Relaxed point defects in TlSbO3 (R-3)

Each is one defect in a periodic cell, named by the atoms that it adds and removes. Nearby atoms may have rearranged, and its site needn't be the most stable one. Unless it was free, the lattice is the bulk crystal's, which may come from another functional.

Tl in place of one O atom (O35Sb12Tl13, charge +2, atomic moments summing to 0.7 μB), loosely relaxed in r2SCAN+rVV10:
60
Lattice="5.3224 -9.2186 0 -2.6612 -7.6822 7.0218 -7.9835 -1.5364 -7.0218" pbc="T T T"
O -4.451 -10.575 -4.827
O -1.658 -9.483 -4.773
O -4.76 -7.708 -4.786
O -7.427 -3.115 -4.841
O -6.978 -5.93 -4.722
O -4.252 -4.874 -4.708
Sb -2.798 -10.784 -3.829
Sb -5.401 -9.218 -3.66
Sb -0.02 -9.256 -3.577
Sb -5.318 -6.169 -3.643
Sb -7.966 -4.617 -3.605
Sb -2.656 -4.642 -3.518
O -3.675 -9.449 -2.647
O -3.148 -12.218 -2.511
O -6.326 -10.534 -2.488
O -5.941 -7.692 -2.51
O -6.306 -4.819 -2.546
O -3.661 -15.084 -2.433
O 1.573 -9.513 -2.355
O -0.672 -7.739 -2.386
O -3.727 -5.942 -2.447
O -1.029 -4.869 -2.379
O -3.303 -3.125 -2.393
Tl -5.26 -12.278 -0.979
Tl -2.932 -7.725 -0.964
Tl 0.037 -12.631 -0.851
Tl -7.957 -7.669 -0.915
Tl 2.783 -7.661 -0.89
Tl 0.03 -3.083 -0.88
Tl -0.045 -9.201 0.041
Tl -5.315 -15.224 0.772
Tl 2.665 -10.961 0.766
Tl -7.876 -10.774 0.751
Tl -0.146 -5.969 0.802
Tl -2.769 -10.875 0.933
Tl -5.331 -6.191 0.948
O 0.897 -7.931 2.322
O -1.649 -3.323 2.344
O -2.045 -15.401 2.416
O -4.294 -13.644 2.416
O 1.008 -13.622 2.397
O -1.663 -12.559 2.417
O -4.683 -10.771 2.427
O 0.548 -10.765 2.363
O -6.946 -9.048 2.384
O -1.71 -9.047 2.436
O -2.069 -6.166 2.401
O -4.351 -7.89 2.461
Sb -2.666 -13.863 3.547
Sb 2.665 -13.829 3.501
Sb -0.014 -12.315 3.512
Sb -5.332 -9.253 3.547
Sb -0.044 -9.247 3.535
Sb -2.686 -7.687 3.542
O -1.009 -13.641 4.638
O 1.658 -12.495 4.588
O -1.028 -7.917 4.632
O 2.08 -15.345 4.66
O -0.602 -10.787 4.653
O -3.711 -8.982 4.674

Tl in place of one O atom (O35Sb12Tl13, charge -2, atomic moments summing to 0.5 μB), loosely relaxed in r2SCAN+rVV10:
60
Lattice="5.3224 -9.2186 0 -2.6612 -7.6822 7.0218 -7.9835 -1.5364 -7.0218" pbc="T T T"
O -7.586 -3.113 -4.664
O -1.709 -9.451 -4.629
O -7.016 -5.924 -4.649
O -4.39 -4.769 -4.61
O -4.694 -7.635 -4.525
O -4.283 -10.49 -4.369
Sb -8.123 -4.641 -3.553
Sb -5.409 -6.085 -3.506
Sb -2.733 -4.536 -3.519
Sb -5.319 -9.153 -3.364
Sb -0.046 -9.25 -3.436
Sb -2.637 -10.785 -3.215
O -9.049 -6.105 -2.562
O 2.026 -9.257 -2.48
O -3.634 -12.531 -2.393
O -6.076 -7.588 -2.368
O -3.788 -5.781 -2.351
O -6.452 -4.769 -2.432
O -1.066 -4.681 -2.422
O -3.333 -2.966 -2.449
O -6.369 -10.517 -2.317
O -3.802 -9.27 -2.153
O -0.711 -7.489 -2.238
Tl -8.146 -7.744 -0.923
Tl 2.864 -7.571 -0.92
Tl 0.07 -3.063 -0.911
Tl -5.494 -12.47 -0.845
Tl -2.794 -7.479 -0.815
Tl 0.155 -12.622 -0.726
Tl 0.169 -9.377 -0.279
Tl 0.096 -6.105 0.743
Tl -2.78 -10.839 0.758
Tl -5.591 -6.348 0.877
Tl -5.283 -15.445 0.996
Tl -8.126 -10.599 0.97
Tl 3.072 -10.562 0.977
O -4.175 -8.004 2.193
O -2.02 -6.22 2.215
O 0.91 -13.731 2.324
O -4.756 -10.763 2.327
O -1.497 -9.084 2.259
O -6.845 -8.858 2.273
O -1.73 -3.405 2.258
O -1.701 -12.508 2.389
O 0.732 -10.82 2.368
O 1.098 -7.904 2.43
O -2.152 -15.32 2.49
O -4.396 -13.591 2.469
Sb -2.573 -7.779 3.331
Sb 2.615 -13.948 3.355
Sb -0.015 -12.346 3.441
Sb -5.267 -9.158 3.424
Sb 0.096 -9.267 3.472
Sb -2.739 -13.781 3.582
O -3.519 -9.14 4.415
O 1.622 -12.659 4.523
O -0.98 -7.944 4.5
O -3.25 -6.279 4.46
O -1.051 -13.55 4.639
O -0.561 -10.79 4.573

Tl in place of one O atom (O35Sb12Tl13, charge -4, atomic moments summing to 0.5 μB), loosely relaxed in r2SCAN+rVV10:
60
Lattice="5.3224 -9.2186 0 -2.6612 -7.6822 7.0218 -7.9835 -1.5364 -7.0218" pbc="T T T"
O -1.751 -9.413 -4.686
O -4.411 -4.77 -4.668
O -7.019 -5.955 -4.638
O -7.525 -3.127 -4.619
O -4.709 -7.664 -4.541
O -4.312 -10.534 -4.335
Sb -2.737 -4.51 -3.59
Sb -0.082 -9.177 -3.452
Sb -5.391 -6.089 -3.522
Sb -8.085 -4.657 -3.524
Sb -5.329 -9.161 -3.343
Sb -2.613 -10.771 -3.228
O 2.005 -9.223 -2.548
O -9.025 -6.109 -2.51
O -3.718 -5.832 -2.459
O -1.048 -4.613 -2.526
O -3.35 -2.966 -2.488
O -6.056 -7.578 -2.359
O -0.796 -7.399 -2.36
O -6.404 -4.779 -2.415
O -3.575 -12.541 -2.349
O -6.37 -10.508 -2.257
O -3.803 -9.253 -2.151
Tl -8.115 -7.743 -0.874
Tl 2.76 -7.689 -0.851
Tl -5.416 -12.468 -0.775
Tl 0.012 -3.103 -0.84
Tl -2.755 -7.507 -0.747
Tl 0.309 -12.58 -0.588
Tl 0.027 -9.449 -0.22
Tl -2.74 -10.846 0.585
Tl 0.016 -6.197 0.612
Tl -5.519 -6.301 0.748
Tl -5.335 -15.459 0.931
Tl -8.143 -10.606 0.945
Tl 3.072 -10.535 0.858
O -4.172 -7.974 2.205
O -4.372 -13.508 2.348
O -4.8 -10.719 2.265
O -1.515 -9.12 2.349
O -6.911 -8.866 2.267
O -1.982 -6.237 2.283
O -1.725 -3.397 2.329
O -2.155 -15.29 2.42
O 0.932 -13.743 2.379
O -1.639 -12.472 2.363
O 0.768 -10.817 2.449
O 1.062 -7.895 2.506
Sb 2.631 -13.962 3.407
Sb -5.302 -9.141 3.384
Sb -2.586 -7.791 3.378
Sb -2.738 -13.732 3.49
Sb 0.014 -12.348 3.489
Sb 0.086 -9.283 3.538
O -3.571 -9.142 4.429
O -3.251 -6.286 4.506
O -1.067 -13.571 4.615
O 1.643 -12.668 4.579
O -0.561 -10.812 4.64
O -1.001 -7.97 4.572

Sb in place of one O atom (O35Sb13Tl12, charge +1), relaxed in r2SCAN+rVV10:
60
Lattice="5.3224 -9.2186 0 -2.6612 -7.6822 7.0218 -7.9835 -1.5364 -7.0218" pbc="T T T"
O -6.98 -5.942 -4.685
O -4.239 -10.53 -4.557
O -4.626 -7.676 -4.59
O -4.353 -4.806 -4.596
O -7.331 -3.084 -4.538
O -1.637 -9.458 -4.355
Sb -5.368 -6.16 -3.556
Sb -8.051 -4.667 -3.571
Sb -5.299 -9.221 -3.499
Sb -2.715 -4.567 -3.501
Sb 0.063 -9.1 -3.354
Sb -2.693 -10.839 -3.345
O -9.043 -6.05 -2.557
O -3.512 -12.45 -2.45
O -6.35 -10.549 -2.455
O 1.909 -9.196 -2.485
O -5.961 -7.683 -2.418
O -6.419 -4.903 -2.415
O -1.031 -4.688 -2.447
O -3.287 -3.016 -2.362
O -3.727 -9.448 -2.287
O -0.593 -7.492 -2.326
O -3.774 -5.797 -2.316
Sb -0.826 -10.583 -1.111
Tl -8.015 -7.708 -0.974
Tl -5.47 -12.409 -0.9
Tl 2.803 -7.502 -0.893
Tl 0.102 -3.027 -0.894
Tl -2.738 -7.596 -0.835
Tl -4.917 -3.963 -0.755
Tl 2.734 -10.607 0.818
Tl 0.03 -6.128 0.768
Tl -7.988 -10.637 0.917
Tl -5.203 -15.459 0.964
Tl -2.954 -10.715 0.984
Tl -5.454 -6.337 1.028
O -2.108 -6.165 2.197
O 0.945 -13.623 2.256
O -1.695 -12.456 2.303
O 0.643 -10.751 2.266
O -1.613 -9.002 2.267
O -4.275 -7.989 2.261
O 1.097 -7.899 2.316
O -1.659 -3.331 2.252
O -2.104 -15.314 2.415
O -4.372 -13.581 2.438
O -4.835 -10.726 2.368
O -6.99 -8.937 2.514
Sb 2.624 -13.857 3.339
Sb -0.005 -12.255 3.388
Sb 0.039 -9.205 3.388
Sb -2.621 -7.686 3.379
Sb -2.688 -13.714 3.498
Sb -5.301 -9.165 3.527
O 2.014 -15.387 4.458
O -1.012 -13.519 4.541
O 1.641 -12.539 4.467
O -0.602 -10.721 4.505
O -3.582 -9.029 4.5
O -0.97 -7.853 4.464

Sb in place of one O atom (O35Sb13Tl12, charge +3), loosely relaxed in r2SCAN+rVV10:
60
Lattice="5.3224 -9.2186 0 -2.6612 -7.6822 7.0218 -7.9835 -1.5364 -7.0218" pbc="T T T"
O -1.628 -9.573 -4.758
O -4.301 -4.929 -4.764
O -4.763 -7.762 -4.696
O -7.031 -5.912 -4.616
O -4.283 -10.607 -4.498
O -7.294 -3.066 -4.497
Sb -2.665 -4.696 -3.671
Sb -5.348 -6.204 -3.618
Sb -5.348 -9.253 -3.491
Sb -2.632 -10.759 -3.401
Sb -7.988 -4.603 -3.435
O -0.594 -7.825 -2.789
O 1.273 -9.647 -2.561
O -3.361 -3.165 -2.571
O -3.686 -5.945 -2.503
O -1.067 -4.922 -2.495
O -3.652 -9.358 -2.387
O -5.916 -7.678 -2.414
O -6.286 -4.897 -2.417
O -3.667 -15.147 -2.325
O -6.383 -10.499 -2.331
O -3.191 -12.295 -2.246
Sb -0.463 -9.958 -1.18
Tl -2.687 -7.565 -1.023
Tl 0.161 -12.805 -0.91
Tl -7.878 -7.695 -0.871
Tl 2.572 -7.703 -0.87
Tl -0.155 -3.177 -0.876
Tl -5.308 -12.232 -0.803
Tl -5.473 -15.341 0.695
Tl -8.184 -10.908 0.688
Tl -2.608 -10.705 0.969
Tl 2.647 -10.716 0.991
Tl -0.088 -6.137 0.95
Tl -4.845 -6.039 0.953
O -1.835 -15.187 2.065
O -6.849 -9.034 2.095
O -4.252 -13.637 2.236
O -4.62 -10.789 2.318
O -1.614 -12.407 2.384
O 0.968 -7.911 2.44
O 1.024 -13.536 2.47
O 3.654 -12.459 2.509
O 0.585 -10.706 2.466
O -1.75 -8.982 2.509
O -4.408 -7.805 2.478
O -2.164 -6.122 2.451
Sb -2.536 -16.778 2.867
Sb -2.623 -13.774 3.371
Sb -5.341 -9.307 3.411
Sb 2.652 -13.787 3.615
Sb 0 -12.23 3.589
Sb -0.056 -9.184 3.585
Sb -2.728 -7.644 3.622
O -1.05 -13.643 4.562
O 1.996 -15.325 4.729
O 1.616 -12.491 4.724
O -0.675 -10.732 4.704
O -3.841 -8.973 4.651
O -1.074 -7.87 4.7

Sb in place of one O atom (O35Sb13Tl12, charge +5), loosely relaxed in r2SCAN+rVV10:
60
Lattice="5.3224 -9.2186 0 -2.6612 -7.6822 7.0218 -7.9835 -1.5364 -7.0218" pbc="T T T"
O -7.457 -3.143 -4.751
O -4.533 -10.621 -4.71
O -4.815 -7.78 -4.748
O -6.999 -5.961 -4.654
O -4.297 -4.909 -4.731
O -1.527 -9.663 -4.401
Sb 0.223 -9.096 -3.768
Sb -2.876 -10.875 -3.732
Sb -5.313 -6.203 -3.62
Sb -2.67 -4.684 -3.6
Sb -5.362 -9.219 -3.523
Sb -7.95 -4.659 -3.501
O -0.542 -7.743 -2.567
O -3.644 -9.496 -2.549
O -5.949 -7.698 -2.45
O -3.656 -6.035 -2.518
O -6.276 -4.879 -2.471
O -1.032 -4.891 -2.47
O -3.275 -3.151 -2.475
O -3.061 -12.25 -2.363
O 1.58 -9.569 -2.439
O -3.722 -15.061 -2.337
O -6.312 -10.468 -2.27
Tl -2.635 -7.695 -1.065
Tl -0.001 -12.429 -0.992
Tl 2.549 -7.681 -0.907
Tl -0.137 -3.135 -0.936
Tl -5.247 -12.426 -0.822
Tl -7.869 -7.518 -0.756
Tl 2.76 -11.041 0.724
Tl -5.381 -15.402 0.806
Tl -2.89 -10.869 0.78
Tl -7.993 -10.831 0.78
Tl -5.049 -6.096 0.774
Tl -0.168 -5.799 0.784
Sb -0.101 -9.106 1.057
O -1.959 -15.261 2.17
O -4.276 -13.615 2.273
O 1.058 -13.451 2.328
O -4.701 -10.813 2.315
O -6.906 -9.02 2.272
O -1.652 -12.395 2.37
O -4.304 -7.91 2.397
O -1.614 -3.3 2.405
O 0.485 -10.507 2.458
O -1.551 -8.956 2.505
O 0.805 -7.966 2.502
O -2.055 -6.118 2.47
Sb -2.652 -13.794 3.393
Sb -5.298 -9.304 3.447
Sb 2.64 -13.757 3.534
Sb -0.032 -12.287 3.495
Sb -2.763 -7.58 3.592
Sb -0.082 -9.177 3.991
O -1.012 -13.656 4.521
O 1.9 -15.26 4.641
O 1.625 -12.387 4.572
O -3.687 -9.021 4.598
O -0.651 -10.841 4.764
O -1.182 -7.836 4.82

Sb in place of one O atom (O35Sb13Tl12, charge -1), loosely relaxed in r2SCAN+rVV10:
60
Lattice="5.3224 -9.2186 0 -2.6612 -7.6822 7.0218 -7.9835 -1.5364 -7.0218" pbc="T T T"
O -7.02 -5.873 -4.659
O -4.397 -4.776 -4.657
O -4.739 -7.645 -4.639
O -4.257 -10.504 -4.511
O -7.401 -3.02 -4.497
O -1.676 -9.424 -4.388
Sb -2.74 -4.529 -3.577
Sb -5.352 -9.185 -3.507
Sb -5.392 -6.107 -3.546
Sb -8.05 -4.599 -3.497
Sb 0.052 -9.078 -3.391
Sb -2.71 -10.749 -3.248
O 1.96 -9.138 -2.58
O -6.067 -7.642 -2.459
O -9.017 -6.013 -2.485
O -3.723 -5.853 -2.453
O -1.038 -4.635 -2.526
O -3.283 -2.974 -2.451
O -3.557 -12.404 -2.387
O -6.367 -10.542 -2.448
O -0.621 -7.44 -2.358
O -6.393 -4.833 -2.388
O -3.826 -9.338 -2.279
Sb -0.788 -10.478 -1.169
Tl -8.115 -7.755 -0.961
Tl -5.543 -12.388 -0.871
Tl 2.799 -7.559 -0.925
Tl 0.074 -3.054 -0.941
Tl -2.615 -7.659 -0.744
Tl -4.628 -3.852 -0.559
Tl -5.581 -6.523 0.82
Tl 0.077 -6.108 0.785
Tl -2.948 -10.928 0.871
Tl 2.795 -10.608 0.879
Tl -5.241 -15.448 0.994
Tl -8.081 -10.597 0.97
O -4.194 -7.991 2.236
O -4.353 -13.503 2.345
O -1.621 -12.488 2.318
O 0.715 -10.83 2.32
O -4.877 -10.695 2.279
O -1.604 -9.098 2.29
O 1.063 -7.95 2.298
O -1.988 -6.193 2.279
O -1.673 -3.323 2.329
O -2.17 -15.284 2.375
O 0.969 -13.741 2.367
O -6.957 -8.851 2.399
Sb 2.666 -13.903 3.402
Sb 0.033 -12.34 3.434
Sb 0.047 -9.278 3.391
Sb -5.297 -9.138 3.449
Sb -2.593 -7.744 3.379
Sb -2.7 -13.703 3.468
O 2.111 -15.449 4.526
O -0.559 -10.784 4.54
O -3.596 -9.056 4.494
O -0.963 -7.946 4.485
O -1.043 -13.536 4.585
O 1.652 -12.616 4.555

Sb in place of one O atom (O35Sb13Tl12, charge -3), loosely relaxed in r2SCAN+rVV10:
60
Lattice="5.3224 -9.2186 0 -2.6612 -7.6822 7.0218 -7.9835 -1.5364 -7.0218" pbc="T T T"
O -4.45 -4.8 -4.697
O -7.028 -5.996 -4.631
O -7.535 -3.141 -4.619
O -4.683 -7.684 -4.518
O -1.664 -9.372 -4.381
O -4.228 -10.512 -4.333
Sb -2.77 -4.498 -3.656
Sb -5.393 -6.118 -3.518
Sb -8.102 -4.681 -3.541
Sb -5.286 -9.192 -3.328
Sb 0.001 -9.036 -3.316
Sb -2.6 -10.835 -3.134
O -1.039 -4.549 -2.658
O -0.771 -7.315 -2.451
O -9.029 -6.143 -2.528
O -3.71 -5.799 -2.481
O -3.33 -2.944 -2.525
O -3.618 -12.582 -2.363
O -6.417 -4.803 -2.43
O -6.373 -10.532 -2.29
O -6.025 -7.613 -2.341
O -3.796 -9.337 -2.085
Tl 0.018 -3.111 -0.967
Tl -8.116 -7.782 -0.926
Tl 2.687 -7.671 -0.916
Tl -5.522 -12.514 -0.819
Tl -2.673 -7.544 -0.736
Tl 0.443 -12.713 -0.627
Sb -0.119 -9.709 -0.556
Tl -2.842 -10.883 0.536
Tl 0.092 -6.275 0.742
Tl -5.551 -6.364 0.802
Tl 3.013 -10.537 0.905
Tl -5.277 -15.528 1.031
Tl -8.179 -10.617 0.98
O -4.154 -8.056 2.111
O -4.39 -13.468 2.247
O -1.591 -12.463 2.241
O -4.94 -10.691 2.163
O -1.997 -6.271 2.243
O 0.955 -13.761 2.322
O -1.514 -9.133 2.311
O -1.716 -3.442 2.289
O -2.194 -15.277 2.357
O 0.803 -10.816 2.398
O -7.094 -8.897 2.445
O 1.113 -7.909 2.471
Sb -5.337 -9.128 3.327
Sb -2.596 -7.823 3.339
Sb 2.639 -13.993 3.38
Sb -2.732 -13.662 3.363
Sb 0.033 -12.355 3.415
Sb 0.094 -9.282 3.48
O -0.607 -16.709 4.213
O -3.632 -9.131 4.402
O -1.092 -13.541 4.525
O 1.634 -12.703 4.536
O -1.009 -7.995 4.538
O -3.252 -6.319 4.474
O -0.553 -10.822 4.565

Sb in place of one O atom (O35Sb13Tl12, charge +2, atomic moments summing to 0.6 μB), loosely relaxed in r2SCAN+rVV10:
60
Lattice="5.3224 -9.2186 0 -2.6612 -7.6822 7.0218 -7.9835 -1.5364 -7.0218" pbc="T T T"
O -4.335 -4.898 -4.798
O -1.63 -9.57 -4.742
O -4.785 -7.745 -4.701
O -7.046 -5.903 -4.619
O -4.268 -10.587 -4.475
O -7.326 -3.056 -4.484
Sb -2.689 -4.662 -3.718
Sb -5.36 -6.177 -3.62
Sb -5.336 -9.235 -3.476
Sb -2.623 -10.746 -3.353
Sb -7.993 -4.597 -3.417
O -0.615 -7.728 -2.832
O -3.67 -5.948 -2.567
O -1.073 -4.865 -2.561
O -3.382 -3.148 -2.598
O 1.259 -9.609 -2.539
O -3.663 -9.336 -2.358
O -5.939 -7.66 -2.423
O -6.281 -4.864 -2.419
O -3.671 -15.154 -2.321
O -6.368 -10.499 -2.321
O -3.234 -12.3 -2.236
Sb -0.494 -10.064 -1.121
Tl -2.613 -7.507 -0.991
Tl -7.882 -7.681 -0.87
Tl 2.532 -7.704 -0.911
Tl -0.119 -3.217 -0.885
Tl 0.356 -12.871 -0.77
Tl -5.346 -12.265 -0.807
Tl -5.482 -15.364 0.705
Tl -8.208 -10.837 0.723
Tl -4.958 -6.222 0.874
Tl -2.648 -10.676 0.959
Tl 2.693 -10.706 0.991
Tl -0.06 -6.165 0.966
O -1.908 -15.163 2.012
O -6.85 -8.971 2.111
O -4.267 -13.558 2.156
O -1.598 -12.381 2.334
O -4.648 -10.741 2.299
O 1.024 -13.607 2.459
O 3.653 -12.475 2.51
O 0.627 -10.722 2.457
O -1.737 -9.018 2.54
O 0.98 -7.93 2.451
O -4.369 -7.835 2.531
O -2.101 -6.168 2.493
Sb -2.556 -16.732 2.903
Sb -2.646 -13.73 3.305
Sb -5.354 -9.278 3.442
Sb 0.02 -12.263 3.546
Sb 2.659 -13.823 3.599
Sb -0.03 -9.214 3.592
Sb -2.709 -7.677 3.662
O -1.073 -13.634 4.512
O 1.619 -12.524 4.703
O -0.641 -10.771 4.691
O -3.843 -8.99 4.705
O -1.053 -7.917 4.731
O 2.02 -15.345 4.753

Sb in place of one O atom (O35Sb13Tl12, charge +4, atomic moments summing to 0.6 μB), loosely relaxed in r2SCAN+rVV10:
60
Lattice="5.3224 -9.2186 0 -2.6612 -7.6822 7.0218 -7.9835 -1.5364 -7.0218" pbc="T T T"
O -4.494 -10.616 -4.734
O -4.767 -7.769 -4.743
O -4.295 -4.913 -4.732
O -7.43 -3.179 -4.703
O -7.018 -5.989 -4.627
O -1.533 -9.676 -4.382
Sb 0.212 -9.096 -3.753
Sb -2.875 -10.908 -3.718
Sb -5.368 -9.222 -3.558
Sb -5.317 -6.203 -3.623
Sb -2.672 -4.656 -3.596
Sb -7.955 -4.692 -3.455
O -3.656 -9.519 -2.552
O 1.615 -9.55 -2.473
O -0.564 -7.765 -2.52
O -3.669 -6 -2.506
O -6.267 -4.884 -2.457
O -3.306 -3.11 -2.518
O -5.914 -7.705 -2.446
O -1.049 -4.853 -2.434
O -3.686 -15.13 -2.287
O -3.08 -12.269 -2.336
O -6.325 -10.47 -2.333
Tl -2.765 -7.704 -1.097
Tl 0.023 -12.407 -0.959
Tl 2.632 -7.723 -0.909
Tl -0.107 -2.898 -0.917
Tl -5.284 -12.331 -0.802
Tl -7.876 -7.692 -0.815
Sb -0.198 -8.497 0.722
Tl -0.42 -5.506 0.673
Tl -5.325 -15.372 0.809
Tl -2.715 -10.918 0.803
Tl -8.004 -10.844 0.775
Tl -5.114 -6.045 0.812
Tl 2.521 -11.012 0.85
O -1.991 -15.246 2.211
O -6.913 -8.99 2.241
O -4.282 -13.633 2.333
O -4.704 -10.82 2.278
O -1.528 -8.939 2.325
O -4.289 -7.901 2.336
O -1.632 -12.438 2.447
O 0.877 -7.992 2.429
O 1.043 -13.553 2.458
O 3.67 -12.514 2.505
O -2.053 -6.097 2.464
O 0.608 -10.726 2.569
Sb -5.29 -9.294 3.383
Sb -2.66 -13.785 3.466
Sb -2.7 -7.636 3.504
Sb 2.644 -13.809 3.627
Sb -0.012 -12.32 3.602
Sb -0.027 -9.285 3.763
O -3.668 -9.048 4.502
O -1.039 -13.685 4.618
O 1.971 -15.383 4.671
O 1.608 -12.537 4.747
O -1.107 -7.938 4.672
O -0.652 -10.821 4.798

Sb in place of one O atom (O35Sb13Tl12, charge -2, atomic moments summing to 0.6 μB), loosely relaxed in r2SCAN+rVV10:
60
Lattice="5.3224 -9.2186 0 -2.6612 -7.6822 7.0218 -7.9835 -1.5364 -7.0218" pbc="T T T"
O -4.448 -4.811 -4.696
O -7.044 -5.947 -4.6
O -4.716 -7.685 -4.548
O -7.46 -3.085 -4.489
O -1.681 -9.413 -4.388
O -4.241 -10.53 -4.333
Sb -2.766 -4.514 -3.666
Sb -5.395 -6.125 -3.515
Sb -8.071 -4.637 -3.456
Sb -5.317 -9.197 -3.361
Sb 0.028 -9.043 -3.423
Sb -2.633 -10.78 -3.095
O -1.04 -4.576 -2.657
O -0.697 -7.367 -2.463
O -9.032 -6.084 -2.467
O -3.697 -5.824 -2.492
O -3.316 -2.952 -2.546
O -6.048 -7.626 -2.365
O -6.381 -4.828 -2.373
O -3.545 -12.506 -2.267
O -6.395 -10.536 -2.326
O -3.821 -9.321 -2.11
Tl 2.714 -7.621 -0.98
Tl 0 -3.091 -0.986
Tl -8.124 -7.794 -0.917
Tl -5.551 -12.467 -0.816
Sb -0.38 -10.074 -0.837
Tl -2.597 -7.532 -0.744
Tl -4.676 -3.693 -0.597
Tl -2.914 -10.881 0.704
Tl -5.544 -6.438 0.774
Tl 0.124 -6.193 0.818
Tl 2.916 -10.542 0.948
Tl -5.29 -15.521 1.018
Tl -8.198 -10.634 0.978
O -4.15 -8.041 2.121
O -4.38 -13.478 2.238
O -1.59 -12.468 2.242
O -4.94 -10.697 2.158
O -2.205 -15.269 2.29
O 0.977 -13.746 2.344
O -1.542 -9.105 2.287
O -1.982 -6.218 2.271
O 0.784 -10.82 2.379
O -7.035 -8.871 2.363
O 1.104 -7.935 2.413
O -1.694 -3.353 2.368
Sb -5.323 -9.131 3.327
Sb -2.596 -7.784 3.343
Sb 2.654 -13.945 3.412
Sb -2.72 -13.672 3.355
Sb 0.034 -12.35 3.416
Sb 0.069 -9.281 3.447
O -0.636 -16.726 4.233
O -3.631 -9.102 4.407
O -1.082 -13.549 4.516
O -0.581 -10.812 4.542
O -1.005 -7.977 4.515
O -3.245 -6.286 4.495
O 1.621 -12.676 4.57

Sb in place of one Tl atom (O36Sb13Tl11, charge +2), loosely relaxed in r2SCAN+rVV10:
60
Lattice="5.3224 -9.2186 0 -2.6612 -7.6822 7.0218 -7.9835 -1.5364 -7.0218" pbc="T T T"
O -4.332 -10.529 -4.697
O -1.614 -9.443 -4.707
O -4.73 -7.677 -4.713
O -6.952 -5.902 -4.707
O -7.397 -3.075 -4.735
O -4.243 -4.807 -4.635
Sb -2.665 -10.757 -3.612
Sb -5.321 -9.207 -3.576
Sb -0.011 -9.226 -3.551
Sb -5.328 -6.149 -3.579
Sb -7.978 -4.603 -3.587
Sb -2.67 -4.672 -3.447
O -3.267 -12.286 -2.475
O -1.025 -10.555 -2.479
O -3.658 -9.428 -2.5
O -5.953 -7.681 -2.467
O -8.968 -5.932 -2.468
O -6.324 -4.814 -2.485
O -3.28 -3.079 -2.457
O -6.289 -10.529 -2.414
O 1.614 -9.408 -2.395
O -0.652 -7.721 -2.393
O -3.7 -5.983 -2.403
O -1.037 -4.871 -2.337
Tl -5.198 -12.27 -0.89
Tl -0.097 -12.299 -0.934
Tl -2.705 -7.81 -0.891
Tl -7.941 -7.651 -0.898
Tl 2.648 -7.697 -0.805
Tl 0.007 -3.09 -0.765
Tl -5.319 -15.327 0.808
Tl 2.625 -10.76 0.827
Tl -7.977 -10.725 0.827
Tl -5.292 -6.138 0.841
Tl -0.029 -6.127 0.842
Sb -2.668 -10.753 1.527
O -1.652 -3.328 2.326
O -2.027 -15.319 2.404
O -4.277 -13.57 2.403
O 0.967 -13.596 2.433
O 0.539 -10.761 2.379
O -6.911 -9.009 2.393
O -4.286 -7.95 2.409
O 0.961 -7.94 2.377
O -2.09 -6.2 2.383
O -1.777 -12.294 2.498
O -4.435 -10.754 2.499
O -1.791 -9.229 2.519
Sb 2.677 -13.821 3.481
Sb -2.698 -13.865 3.57
Sb 0.051 -12.267 3.582
Sb -5.332 -9.171 3.574
Sb 0.05 -9.237 3.559
Sb -2.713 -7.644 3.584
O -1.015 -7.901 4.544
O -1.025 -13.584 4.575
O 1.715 -12.472 4.615
O 2.038 -15.313 4.655
O -0.561 -10.746 4.7
O -3.712 -8.945 4.707

Sb in place of one Tl atom (O36Sb13Tl11, charge +1, atomic moments summing to 0.5 μB), loosely relaxed in r2SCAN+rVV10:
60
Lattice="5.3224 -9.2186 0 -2.6612 -7.6822 7.0218 -7.9835 -1.5364 -7.0218" pbc="T T T"
O -4.328 -10.525 -4.698
O -1.623 -9.429 -4.696
O -4.74 -7.673 -4.712
O -6.971 -5.915 -4.687
O -7.406 -3.078 -4.732
O -4.284 -4.81 -4.636
Sb -2.662 -10.753 -3.609
Sb -5.322 -9.204 -3.578
Sb -5.331 -6.141 -3.569
Sb -7.988 -4.605 -3.575
Sb -0.006 -9.214 -3.543
Sb -2.679 -4.614 -3.467
O -3.28 -12.279 -2.474
O -1.025 -10.556 -2.48
O -3.659 -9.421 -2.502
O -5.954 -7.681 -2.461
O -6.338 -4.81 -2.474
O -6.293 -10.514 -2.41
O 1.62 -9.424 -2.405
O -0.643 -7.707 -2.392
O -3.695 -5.971 -2.421
O -8.973 -5.932 -2.448
O -3.333 -3.076 -2.379
O -1.047 -4.864 -2.333
Tl -0.071 -12.297 -0.89
Tl -2.709 -7.794 -0.907
Tl -7.946 -7.667 -0.897
Tl -5.202 -12.246 -0.846
Tl 2.638 -7.718 -0.838
Tl 0.001 -3.092 -0.802
Tl -5.323 -15.309 0.826
Tl 2.631 -10.772 0.823
Tl -7.962 -10.722 0.842
Tl -0.042 -6.126 0.847
Tl -5.3 -6.15 0.858
Sb -2.326 -10.744 1.241
O -1.662 -3.338 2.344
O -2.033 -15.305 2.404
O -4.313 -13.592 2.42
O 0.969 -13.619 2.447
O 0.608 -10.769 2.417
O -6.944 -8.987 2.384
O -4.316 -7.916 2.434
O 0.968 -7.937 2.375
O -2.086 -6.206 2.396
O -1.734 -12.311 2.47
O -4.571 -10.755 2.509
O -1.749 -9.21 2.491
Sb 2.672 -13.84 3.503
Sb -2.715 -13.836 3.553
Sb 0.045 -12.278 3.582
Sb -5.34 -9.222 3.552
Sb 0.047 -9.237 3.554
Sb -2.723 -7.676 3.575
O -1.02 -7.908 4.55
O -1.044 -13.578 4.587
O 1.7 -12.5 4.633
O 2.054 -15.339 4.671
O -0.561 -10.747 4.697
O -3.718 -8.957 4.712
